Relaxed point defects in Li2O (Pnma)

Each is one defect in a periodic cell, named by the atoms that it adds and removes. Nearby atoms may have rearranged, and its site needn't be the most stable one. Unless it was free, the lattice is the bulk crystal's, which may come from another functional.

C in place of one O atom (CLi160O79, atomic moments summing to 1.1 μB), relaxed in r2SCAN:
240
Lattice="0 12.3575 0 -10.1084 6.1787 -5.8127 -5.0542 6.1787 11.6255" pbc="T T T"
Li -10.057 6.951 -4.937
Li -10.029 10.021 -4.897
Li -10.04 13.13 -4.884
Li -10.029 16.239 -4.896
Li -7.51 6.952 -3.883
Li -7.513 10.035 -3.862
Li -7.514 16.225 -3.863
Li -7.517 13.13 -3.846
O -8.888 8.516 -3.57
O -8.889 17.743 -3.571
O -8.861 11.593 -3.503
O -8.861 14.666 -3.502
Li -10.851 8.503 -3.405
Li -10.815 11.579 -3.374
Li -10.815 14.68 -3.374
Li -10.852 17.756 -3.405
Li -9.47 6.951 -2.597
Li -4.338 3.859 -2.456
Li -9.372 10.041 -2.472
Li -4.338 10.044 -2.456
Li -4.338 13.13 -2.453
Li -9.372 16.218 -2.472
Li -4.332 6.951 -2.445
Li -9.387 13.129 -2.447
O -11.402 19.308 -2.383
O -6.278 6.952 -2.341
O -11.34 10.03 -2.314
O -6.297 10.039 -2.336
O -11.341 13.129 -2.326
O -6.293 13.13 -2.327
O -11.34 16.23 -2.314
O -6.297 16.221 -2.337
Li -7.668 5.463 -2.022
Li -7.669 8.44 -2.02
Li -7.636 11.585 -1.986
Li -7.636 14.675 -1.986
Li -10.23 8.615 -0.976
Li -10.229 17.644 -0.976
Li -5.092 5.383 -0.934
Li -5.091 8.519 -0.934
Li -10.166 11.586 -0.937
Li -5.12 11.585 -0.943
Li -10.166 14.673 -0.936
Li -5.12 14.674 -0.943
O -3.763 3.861 -0.598
C -8.803 6.951 -0.645
O -3.767 6.951 -0.583
O -8.828 10.046 -0.584
O -3.763 10.04 -0.598
O -8.822 13.129 -0.586
O -3.773 13.13 -0.595
O -8.828 16.212 -0.583
Li -1.807 3.865 -0.471
Li -1.81 6.951 -0.464
Li -6.87 10.027 -0.481
Li -1.807 10.038 -0.471
Li -11.94 10.051 -0.456
Li -11.917 13.13 -0.465
Li -6.87 13.129 -0.467
Li -1.822 13.13 -0.486
Li -11.94 16.209 -0.456
Li -6.87 16.232 -0.481
Li -11.87 19.308 -0.477
Li -6.718 6.951 -0.415
Li -3.245 11.58 0.442
Li -3.245 14.679 0.442
Li -3.238 5.404 0.457
Li -3.238 8.498 0.457
Li -8.293 11.584 0.458
Li -8.293 14.674 0.458
O -1.296 2.317 0.551
O -6.3 5.382 0.597
O -1.281 5.405 0.582
O -11.395 8.506 0.589
O -6.3 8.519 0.598
O -1.281 8.498 0.582
Li -8.257 8.558 0.551
O -11.396 11.59 0.582
O -6.343 11.586 0.578
O -1.296 11.587 0.55
O -11.396 14.67 0.582
O -6.344 14.672 0.578
Li -8.257 17.702 0.55
O -11.395 17.754 0.589
Li -10.055 10.047 0.937
Li -4.995 10.052 0.925
Li -10.045 13.13 0.93
Li -4.999 13.13 0.918
Li -10.054 16.212 0.937
Li -4.995 16.207 0.925
Li -4.933 6.951 0.979
Li -10.068 19.309 1.04
Li -7.548 6.951 1.945
Li -2.489 13.13 1.937
Li -2.469 3.87 1.97
Li -2.455 6.951 1.973
Li -12.575 10.041 1.968
Li -2.468 10.032 1.97
Li -7.512 10.082 2.007
Li -12.57 13.13 1.964
Li -7.518 13.13 1.973
Li -12.575 16.22 1.968
Li -7.511 16.178 2.007
Li -12.573 19.309 1.971
O -3.804 5.41 2.322
O -3.803 8.491 2.322
O -8.862 11.591 2.323
O -3.82 11.575 2.301
O -8.862 14.67 2.323
O -3.82 14.683 2.302
Li -5.769 5.404 2.447
O -8.87 8.52 2.367
Li -5.769 8.497 2.448
Li -10.823 11.589 2.442
Li -5.765 11.589 2.441
Li -10.822 14.672 2.443
Li -5.765 14.67 2.441
O -8.87 17.74 2.367
Li -10.826 8.516 2.462
Li -10.825 17.745 2.461
Li -4.332 6.951 3.375
Li -4.335 10.039 3.365
Li -9.391 10.054 3.38
Li -9.391 13.13 3.364
Li -4.334 13.129 3.358
Li -9.391 16.206 3.38
Li -4.335 16.22 3.365
Li -9.38 19.309 3.391
O -6.29 6.951 3.49
O -6.286 10.048 3.5
O -11.351 10.052 3.489
O -11.345 13.131 3.483
O -6.288 13.13 3.491
O -11.351 16.209 3.489
O -6.286 16.211 3.5
O -11.342 19.31 3.478
Li -2.582 5.41 3.836
Li -7.633 8.499 3.842
Li -2.582 8.491 3.836
Li -12.7 11.589 3.826
Li -7.638 11.601 3.85
Li -2.597 11.604 3.822
Li -12.7 14.672 3.826
Li -7.638 14.659 3.849
Li -2.597 14.654 3.823
Li -12.703 17.76 3.837
Li -7.633 17.761 3.842
Li -12.703 20.858 3.837
Li -5.114 5.402 4.878
Li -10.156 8.501 4.879
Li -5.115 8.501 4.878
Li -10.167 11.591 4.881
Li -5.114 11.581 4.873
Li -10.167 14.67 4.881
Li -5.114 14.679 4.873
Li -10.156 17.759 4.879
O -3.766 6.951 5.226
O -8.819 10.049 5.235
O -3.767 10.039 5.225
O -13.87 13.13 5.194
O -8.816 13.13 5.224
O -3.76 13.13 5.218
O -13.871 16.227 5.203
O -8.818 16.212 5.235
O -3.767 16.221 5.225
O -13.871 19.309 5.219
O -8.818 19.309 5.24
O -13.871 22.391 5.204
Li -6.864 6.952 5.348
Li -11.914 10.042 5.34
Li -11.913 13.131 5.335
Li -11.914 16.219 5.34
Li -11.911 19.309 5.34
Li -6.863 10.045 5.353
Li -6.857 13.131 5.354
Li -6.863 16.216 5.353
Li -13.349 11.584 6.236
Li -13.349 14.677 6.236
Li -3.247 5.412 6.272
Li -8.295 8.499 6.274
Li -3.247 8.491 6.272
Li -8.294 11.589 6.274
Li -3.236 11.591 6.265
Li -8.294 14.672 6.275
Li -3.236 14.669 6.264
Li -13.347 17.765 6.263
Li -8.294 17.761 6.274
Li -13.347 20.853 6.263
O -6.34 8.498 6.391
O -11.393 11.59 6.39
O -6.336 11.589 6.394
O -11.393 14.672 6.391
O -6.336 14.673 6.394
O -11.392 17.763 6.387
O -6.34 17.763 6.391
O -11.392 20.856 6.387
Li -4.994 6.952 6.738
Li -10.047 10.044 6.742
Li -4.989 10.044 6.74
Li -10.045 13.131 6.746
Li -4.985 13.13 6.739
Li -10.046 16.217 6.742
Li -4.989 16.216 6.74
Li -10.046 19.309 6.743
Li -7.519 10.044 7.779
Li -7.516 13.13 7.784
Li -7.519 16.215 7.779
Li -7.526 19.309 7.779
O -3.817 5.406 8.124
O -8.868 8.497 8.129
O -3.817 8.497 8.124
O -8.863 11.585 8.13
O -3.813 11.587 8.125
O -8.863 14.675 8.13
O -3.813 14.673 8.125
O -8.868 17.762 8.129
Li -5.773 8.498 8.245
Li -10.825 17.764 8.249
Li -5.773 17.763 8.245
Li -10.826 20.854 8.248
Li -10.817 11.585 8.254
Li -5.768 11.589 8.251
Li -10.817 14.675 8.254
Li -5.768 14.672 8.251
Li -4.341 6.952 9.163
Li -4.338 10.044 9.166
Li -4.337 13.13 9.173
Li -4.338 16.217 9.166
O -6.297 6.952 9.287
O -6.293 10.042 9.293
O -6.293 13.13 9.303
O -6.292 16.218 9.293
Li -7.641 8.501 9.642
Li -7.638 11.583 9.643
Li -7.638 14.677 9.643
Li -7.641 17.758 9.642
Li -5.122 8.502 10.662
Li -5.112 11.586 10.687
Li -5.112 14.674 10.687
Li -5.122 17.758 10.662

C in place of one O atom (CLi160O79, charge -1, atomic moments summing to 0.6 μB), relaxed in r2SCAN:
240
Lattice="0 12.3575 0 -10.1084 6.1787 -5.8127 -5.0542 6.1787 11.6255" pbc="T T T"
Li -10.052 6.951 -4.908
Li -10.029 10 -4.881
Li -10.047 13.13 -4.879
Li -10.029 16.26 -4.881
Li -7.562 6.951 -3.862
Li -7.546 10.017 -3.829
Li -7.54 13.13 -3.827
Li -7.546 16.243 -3.829
O -8.914 8.523 -3.603
O -8.914 17.736 -3.603
O -8.874 11.59 -3.498
O -8.874 14.669 -3.498
Li -10.868 8.502 -3.392
Li -10.825 11.58 -3.374
Li -10.825 14.679 -3.374
Li -10.868 17.757 -3.392
Li -4.354 3.861 -2.454
Li -9.541 6.951 -2.535
Li -4.354 10.041 -2.454
O -6.276 6.952 -2.351
Li -4.347 6.951 -2.448
Li -9.404 10.032 -2.45
Li -9.402 13.129 -2.442
Li -4.354 13.13 -2.449
Li -9.404 16.227 -2.45
O -11.468 19.309 -2.432
O -11.364 10.044 -2.328
O -6.304 10.049 -2.329
O -11.351 13.129 -2.317
O -6.307 13.13 -2.324
O -11.364 16.214 -2.328
O -6.304 16.211 -2.329
Li -7.76 5.542 -1.991
Li -7.76 8.36 -1.991
Li -7.682 11.569 -1.952
Li -7.681 14.691 -1.953
Li -5.136 5.396 -0.942
Li -5.136 8.505 -0.942
Li -10.101 8.622 -0.852
Li -10.162 11.606 -0.912
Li -5.14 11.58 -0.947
Li -10.162 14.653 -0.912
Li -5.141 14.679 -0.947
Li -10.1 17.637 -0.852
C -8.811 6.951 -0.652
O -3.771 3.863 -0.605
O -3.772 6.951 -0.588
O -3.771 10.038 -0.605
O -8.847 10.162 -0.561
O -8.832 13.13 -0.578
O -3.782 13.129 -0.594
O -8.846 16.098 -0.561
Li -1.814 3.869 -0.468
Li -1.817 6.951 -0.46
Li -11.929 10.043 -0.465
Li -6.896 10.027 -0.487
Li -1.814 10.034 -0.468
Li -11.934 13.13 -0.46
Li -6.876 13.13 -0.473
Li -1.825 13.13 -0.483
Li -11.929 16.216 -0.465
Li -6.896 16.232 -0.487
Li -11.798 19.308 -0.496
Li -6.818 6.951 -0.409
Li -3.259 11.574 0.439
Li -3.26 14.686 0.439
O -1.314 2.321 0.543
Li -3.26 5.405 0.458
Li -3.26 8.496 0.458
Li -8.268 8.565 0.501
Li -8.288 11.616 0.477
O -1.313 11.583 0.543
Li -8.288 14.644 0.477
Li -8.268 17.694 0.501
O -6.291 5.365 0.612
O -1.293 5.407 0.581
O -11.418 8.53 0.614
O -6.291 8.537 0.613
O -1.293 8.496 0.581
O -11.414 11.6 0.6
O -6.345 11.596 0.585
O -11.414 14.66 0.6
O -6.345 14.663 0.585
O -11.418 17.73 0.614
Li -5.012 10.054 0.916
Li -10.061 13.13 0.942
Li -5.011 13.13 0.915
Li -5.012 16.205 0.916
Li -4.974 6.951 0.955
Li -10.044 10.103 0.967
Li -10.043 16.156 0.967
Li -9.99 19.309 1.005
Li -7.577 6.951 1.902
Li -12.563 10.021 1.95
Li -2.512 13.13 1.909
Li -12.563 16.24 1.949
Li -12.546 19.309 1.944
Li -2.481 3.872 1.967
Li -2.466 6.951 1.978
Li -2.481 10.029 1.967
Li -7.517 10.059 1.999
Li -12.574 13.131 1.956
Li -7.519 13.13 1.989
Li -7.516 16.201 1.998
O -3.804 5.415 2.332
O -3.804 8.486 2.332
O -8.874 11.596 2.338
O -3.837 11.573 2.298
O -8.874 14.665 2.338
O -3.838 14.686 2.298
Li -5.769 5.406 2.449
O -8.869 8.532 2.383
Li -5.769 8.495 2.45
Li -5.771 11.586 2.444
Li -5.771 14.673 2.444
O -8.869 17.728 2.383
Li -10.812 8.51 2.452
Li -10.837 11.594 2.46
Li -10.838 14.667 2.461
Li -10.812 17.751 2.452
Li -4.338 6.951 3.379
Li -4.336 10.04 3.366
Li -9.393 10.055 3.392
Li -9.398 13.13 3.377
Li -4.331 13.129 3.357
Li -9.393 16.206 3.392
Li -4.336 16.219 3.366
Li -9.378 19.309 3.389
O -6.298 6.951 3.492
O -6.292 10.05 3.508
O -11.356 10.05 3.493
O -11.356 13.131 3.491
O -6.298 13.13 3.497
O -11.356 16.211 3.493
O -6.292 16.21 3.508
O -11.347 19.309 3.488
Li -2.582 5.402 3.836
Li -7.627 8.492 3.835
Li -2.582 8.499 3.836
Li -12.715 11.583 3.826
Li -2.588 11.619 3.812
Li -2.588 14.64 3.812
Li -12.715 14.678 3.826
Li -12.704 17.763 3.826
Li -7.627 17.768 3.835
Li -12.704 20.856 3.827
Li -7.642 11.592 3.853
Li -7.642 14.668 3.853
Li -5.121 5.4 4.881
Li -10.167 8.496 4.874
Li -5.121 8.503 4.881
Li -10.176 11.589 4.889
Li -5.12 11.584 4.876
Li -10.176 14.671 4.889
Li -5.12 14.677 4.876
Li -10.167 17.765 4.874
O -3.778 6.951 5.235
O -3.778 10.038 5.228
O -8.829 10.052 5.246
O -13.88 13.13 5.189
O -8.826 13.13 5.233
O -3.768 13.13 5.215
O -13.88 16.227 5.199
O -8.829 16.21 5.246
O -3.778 16.222 5.228
O -13.882 19.309 5.221
O -8.825 19.309 5.244
O -13.88 22.39 5.199
Li -11.923 10.037 5.344
Li -11.923 13.131 5.34
Li -11.923 16.224 5.344
Li -11.925 19.309 5.345
Li -6.872 6.952 5.352
Li -6.873 10.044 5.359
Li -6.865 13.131 5.36
Li -6.873 16.218 5.359
Li -13.353 11.583 6.226
Li -13.353 14.678 6.226
Li -3.256 5.405 6.275
Li -8.308 8.5 6.276
Li -3.255 8.498 6.275
Li -8.308 11.591 6.28
Li -3.237 11.599 6.254
Li -8.308 14.671 6.28
Li -3.237 14.661 6.253
Li -13.354 17.761 6.27
Li -8.308 17.762 6.275
Li -13.354 20.857 6.27
O -6.351 8.499 6.394
O -11.401 11.586 6.387
O -6.35 11.589 6.399
O -11.401 14.675 6.387
O -6.349 14.673 6.399
O -11.399 17.767 6.386
O -6.351 17.763 6.394
O -11.399 20.852 6.386
Li -5.004 6.952 6.743
Li -10.063 10.045 6.749
Li -4.991 10.052 6.747
Li -4.98 13.13 6.747
Li -10.063 16.217 6.749
Li -4.99 16.208 6.747
Li -10.061 19.309 6.744
Li -10.066 13.131 6.762
Li -7.535 10.045 7.785
Li -7.528 13.13 7.789
Li -7.535 16.215 7.785
Li -7.539 19.309 7.784
O -3.829 5.405 8.124
O -8.882 8.495 8.132
O -3.829 8.498 8.124
O -8.874 11.583 8.133
O -3.828 11.59 8.122
O -8.874 14.676 8.133
O -3.828 14.671 8.122
O -8.882 17.765 8.132
Li -5.785 8.499 8.247
Li -5.785 17.762 8.247
Li -10.851 11.583 8.266
Li -5.782 11.59 8.256
Li -10.851 14.678 8.266
Li -5.782 14.671 8.257
Li -10.853 17.765 8.254
Li -10.853 20.853 8.253
Li -4.349 6.952 9.161
Li -4.344 10.046 9.163
Li -4.34 13.13 9.17
Li -4.344 16.215 9.163
O -6.307 6.952 9.287
O -6.303 10.042 9.293
O -6.304 13.131 9.304
O -6.303 16.219 9.293
Li -7.656 8.505 9.651
Li -7.659 11.584 9.655
Li -7.659 14.677 9.655
Li -7.656 17.756 9.651
Li -5.133 8.5 10.668
Li -5.118 11.584 10.694
Li -5.118 14.675 10.694
Li -5.133 17.76 10.668
